Relaxed structures: Pa-3 RuS2(100) on P-3m1 La2O2S(01-11)

3 cells of RuS2(100) on 3 of La2O2S(01-11), with [011] along [1-213]; the film is strained by +4.0% and −4.4% in the plane and +0.4% along its normal. The learned potential PET-MAD placed the film on the substrate, for up to three pairs of terminations. DFT then relaxed up to 6 Å on each side of the interface, with the rest of the substrate held and the rest of the film rigid, and the same atoms of each slab alone.

The strained slab of Pa-3 RuS2(100) alone (48 Ru and 96 S atoms), relaxed in r2SCAN+rVV10:
144
Lattice="-2.0212 7.7653 0 -12.1272 0 0 0 0 34.56" pbc="T T F"
S -2.915 0.818 6.797
S -10.354 1.575 6.809
S -7.632 3.405 6.797
S -2.943 4.163 6.809
S -12.348 5.994 6.797
S -7.66 6.752 6.81
Ru -5.12 1.14 7.525
Ru -1.463 2.47 7.529
Ru -9.836 3.728 7.525
Ru -6.179 5.058 7.529
Ru -2.425 6.317 7.525
Ru -10.895 7.646 7.529
S -12.008 0.908 8.04
S -7.271 1.637 8.042
S -4.596 3.496 8.04
S -11.987 4.226 8.042
S -9.313 6.084 8.04
S -4.576 6.815 8.042
S -4.888 0.377 9.589
S -2.222 2.24 9.595
S -9.604 2.965 9.589
S -6.938 4.828 9.595
S -2.193 5.554 9.589
S -11.655 7.417 9.595
Ru -11.151 1.26 10.239
Ru -7.447 2.559 10.235
Ru -3.739 3.848 10.239
Ru -12.164 5.147 10.236
Ru -8.456 6.437 10.239
Ru -4.752 7.736 10.235
S -7.957 0.283 10.878
S -5.289 2.142 10.883
S -12.673 2.871 10.878
S -10.005 4.73 10.883
S -5.262 5.46 10.878
S -2.594 7.319 10.883
S -2.926 0.844 12.416
S -10.322 1.578 12.423
S -7.642 3.432 12.416
S -2.91 4.166 12.423
S -12.358 6.021 12.416
S -7.627 6.755 12.423
Ru -5.086 1.27 13.052
Ru -1.379 2.564 13.053
Ru -9.802 3.858 13.052
Ru -6.095 5.152 13.053
Ru -2.391 6.446 13.052
Ru -10.811 7.741 13.053
S -11.978 0.959 13.684
S -7.243 1.694 13.686
S -4.566 3.547 13.684
S -11.959 4.282 13.686
S -9.283 6.136 13.684
S -4.548 6.871 13.686
S -4.883 0.4 15.236
S -2.209 2.252 15.24
S -9.6 2.989 15.236
S -6.925 4.841 15.24
S -2.188 5.577 15.236
S -11.641 7.429 15.24
Ru -11.145 1.27 15.871
Ru -7.443 2.563 15.869
Ru -3.734 3.858 15.871
Ru -12.159 5.152 15.869
Ru -8.45 6.447 15.871
Ru -4.748 7.74 15.869
S -7.964 0.284 16.501
S -5.282 2.136 16.506
S -12.68 2.873 16.501
S -9.998 4.725 16.506
S -5.269 5.461 16.501
S -2.587 7.313 16.506
S -2.926 0.844 18.054
S -10.322 1.578 18.061
S -7.642 3.432 18.054
S -2.91 4.166 18.061
S -12.358 6.021 18.054
S -7.627 6.755 18.061
Ru -5.086 1.27 18.69
Ru -1.379 2.564 18.691
Ru -9.802 3.858 18.69
Ru -6.095 5.152 18.691
Ru -2.391 6.446 18.69
Ru -10.811 7.741 18.691
S -11.978 0.959 19.322
S -7.243 1.694 19.324
S -4.566 3.547 19.322
S -11.959 4.282 19.324
S -9.283 6.136 19.322
S -4.548 6.871 19.324
S -4.883 0.4 20.874
S -2.209 2.252 20.878
S -9.6 2.989 20.874
S -6.925 4.841 20.878
S -2.188 5.577 20.874
S -11.641 7.429 20.878
Ru -11.145 1.27 21.509
Ru -7.443 2.563 21.508
Ru -3.734 3.858 21.509
Ru -12.159 5.152 21.508
Ru -8.45 6.447 21.509
Ru -4.748 7.74 21.508
S -7.964 0.284 22.14
S -5.282 2.136 22.145
S -12.68 2.873 22.14
S -9.998 4.725 22.145
S -5.269 5.461 22.14
S -2.587 7.313 22.145
S -2.924 0.851 23.683
S -10.312 1.579 23.686
S -7.64 3.439 23.683
S -2.901 4.168 23.686
S -12.356 6.028 23.683
S -7.617 6.756 23.686
Ru -5.093 1.267 24.328
Ru -1.37 2.552 24.326
Ru -9.809 3.856 24.328
Ru -6.086 5.14 24.326
Ru -2.398 6.444 24.328
Ru -10.802 7.729 24.326
S -11.982 0.93 24.979
S -7.257 1.666 24.981
S -4.571 3.519 24.979
S -11.973 4.255 24.981
S -9.287 6.107 24.979
S -4.562 6.843 24.981
S -4.912 0.328 26.53
S -2.246 2.186 26.535
S -9.628 2.916 26.53
S -6.962 4.775 26.535
S -2.217 5.505 26.53
S -11.678 7.363 26.535
Ru -11.229 1.163 27.062
Ru -7.476 2.428 27.058
Ru -3.818 3.751 27.062
Ru -12.192 5.016 27.058
Ru -8.534 6.34 27.062
Ru -4.781 7.605 27.058
S -8.007 0.243 27.779
S -5.294 2.071 27.791
S -12.723 2.832 27.779
S -10.011 4.66 27.791
S -5.312 5.42 27.779
S -2.599 7.248 27.791
